Relaxed structures: R-3m KYS2(10-14) on F-43m InP(110)

2 cells of KYS2(10-14) on 3 of InP(110), with [1-210] along [1-10]; the film is strained by +3.4% and +2.3% in the plane and −0.9% along its normal. The learned potential PET-MAD placed the film on the substrate, for up to three pairs of terminations. DFT then relaxed up to 6 Å on each side of the interface, with the rest of the substrate held and the rest of the film rigid, and the same atoms of each slab alone.

The interface (33 In, 14 K, 33 P, 28 S and 14 Y atoms), relaxed in r2SCAN+rVV10:
122
Lattice="4.162 0 0 0 17.658 0 0 0 56" pbc="T T F"
P 2.079 4.235 7.366
P 2.079 10.121 7.366
P 2.079 16.007 7.366
In 4.16 5.468 8.027
In 4.16 11.354 8.027
In 4.16 17.24 8.027
In 2.084 2.93 9.587
In 2.084 8.816 9.587
In 2.084 14.702 9.587
P 0.002 1.466 9.687
P 0.002 7.352 9.687
P 0.002 13.238 9.687
P 2.082 4.383 11.72
P 2.082 10.269 11.72
P 2.082 16.155 11.72
In 0.002 5.865 11.78
In 0.002 11.752 11.78
In 0.002 17.637 11.78
P 0 1.472 13.827
In 2.081 2.943 13.827
P 0 7.357 13.827
In 2.081 8.829 13.827
P 0 13.243 13.827
In 2.081 14.715 13.827
In 0 0 15.908
P 2.081 4.415 15.908
In 0 5.886 15.908
P 2.081 10.3 15.908
In 0 11.772 15.908
P 2.081 16.186 15.908
P 0 1.472 17.989
In 2.081 2.943 17.989
P 0 7.357 17.989
In 2.081 8.829 17.989
P 0 13.243 17.989
In 2.081 14.715 17.989
In 0 0 20.07
P 2.081 4.415 20.07
In 0 5.886 20.07
P 2.081 10.3 20.07
In 0 11.772 20.07
P 2.081 16.186 20.07
P 0 1.472 22.151
In 2.081 2.943 22.151
P 0 7.357 22.151
In 2.081 8.829 22.151
P 0 13.243 22.151
In 2.081 14.715 22.151
P 2.078 10.298 24.176
In 4.159 11.715 24.17
P 2.077 16.27 24.168
In 4.158 0.075 24.302
P 2.079 4.36 24.301
In 4.16 5.881 24.257
In 2.078 14.608 26.048
P 4.159 13.212 26.195
P 4.158 7.496 26.254
In 2.077 8.961 26.33
In 2.073 2.923 26.453
P 4.154 1.391 26.562
In 4.146 5.954 28.232
In 0.002 11.75 28.279
P 2.071 15.694 28.293
In 4.152 17.055 28.27
P 2.083 10.373 28.409
P 2.066 4.492 28.454
S 4.139 7.155 30.615
K 2.066 1.411 30.851
S 4.153 12.872 30.932
Y 2.071 14.769 30.999
S 4.152 16.676 31.003
Y 2.061 5.347 31.11
K 2.032 9.545 31.205
S 4.144 3.597 31.378
S 2.069 14.443 33.735
S 2.063 5.609 33.825
K 4.143 8.044 33.938
Y 4.149 12.596 33.866
Y 4.144 3.689 34.005
K 4.148 17.069 33.989
S 2.068 10.716 34.068
S 2.064 1.842 34.152
S 4.147 3.707 36.693
S 4.147 12.536 36.693
Y 2.066 1.828 36.857
K 2.065 6.242 36.858
Y 2.066 10.657 36.857
K 2.065 15.071 36.858
S 4.145 8.775 37.025
S 4.145 17.605 37.025
S 2.066 1.786 39.606
S 2.066 10.614 39.606
K 4.146 4.321 39.77
Y 4.147 8.735 39.77
K 4.146 13.15 39.77
Y 4.147 17.564 39.77
S 2.064 6.854 39.937
S 2.064 15.683 39.937
S 4.147 8.693 42.518
S 4.147 17.522 42.518
K 2.065 2.4 42.683
Y 2.066 6.814 42.683
K 2.065 11.229 42.683
Y 2.066 15.643 42.683
S 4.145 4.933 42.85
S 4.145 13.762 42.85
S 2.065 6.779 45.447
S 2.065 15.608 45.447
K 4.145 0.446 45.608
Y 4.146 4.931 45.612
K 4.145 9.275 45.608
Y 4.146 13.76 45.612
S 2.063 3.018 45.677
S 2.063 11.847 45.677
Y 2.064 2.861 48.299
S 4.147 4.779 48.34
Y 2.064 11.69 48.299
S 4.147 13.608 48.34
K 2.068 7.369 48.643
K 2.068 16.198 48.643
S 4.146 1.14 48.654
S 4.146 9.969 48.654

The strained slab of R-3m KYS2(10-14) alone (14 K, 28 S and 14 Y atoms), relaxed in r2SCAN+rVV10:
56
Lattice="4.162 0 0 0 17.658 0 0 0 32" pbc="T T F"
K 2.067 1.266 7.114
S 4.145 7.487 7.12
K 2.065 10.097 7.115
S 4.145 16.316 7.12
S 4.146 3.854 7.428
S 4.145 12.684 7.429
Y 2.064 5.762 7.482
Y 2.064 14.591 7.482
S 2.064 5.604 10.099
S 2.064 14.433 10.099
Y 4.146 3.696 10.165
K 4.148 8.185 10.171
Y 4.146 12.525 10.165
K 4.146 17.012 10.172
S 2.065 1.851 10.32
S 2.065 10.681 10.32
S 4.146 3.693 12.925
S 4.146 12.523 12.925
Y 2.064 1.814 13.089
K 2.064 6.229 13.089
Y 2.064 10.643 13.089
K 2.064 15.058 13.089
S 4.144 8.762 13.256
S 4.144 17.591 13.256
S 2.065 1.772 15.838
S 2.065 10.601 15.838
K 4.145 4.308 16.002
Y 4.145 8.722 16.002
K 4.145 13.136 16.002
Y 4.145 17.551 16.002
S 2.063 6.841 16.169
S 2.063 15.67 16.169
S 4.146 8.68 18.75
S 4.146 17.509 18.75
K 2.064 2.386 18.915
Y 2.064 6.801 18.915
K 2.064 11.215 18.915
Y 2.064 15.63 18.915
S 4.144 4.919 19.082
S 4.144 13.748 19.082
S 2.064 6.765 21.679
S 2.064 15.594 21.679
K 4.144 0.433 21.84
Y 4.145 4.917 21.844
K 4.144 9.262 21.84
Y 4.145 13.746 21.844
S 2.061 3.004 21.909
S 2.061 11.833 21.909
Y 2.063 2.847 24.531
Y 2.063 11.677 24.531
S 4.145 4.766 24.572
S 4.145 13.595 24.572
S 4.145 1.126 24.886
K 2.067 7.356 24.875
S 4.145 9.955 24.886
K 2.067 16.185 24.875
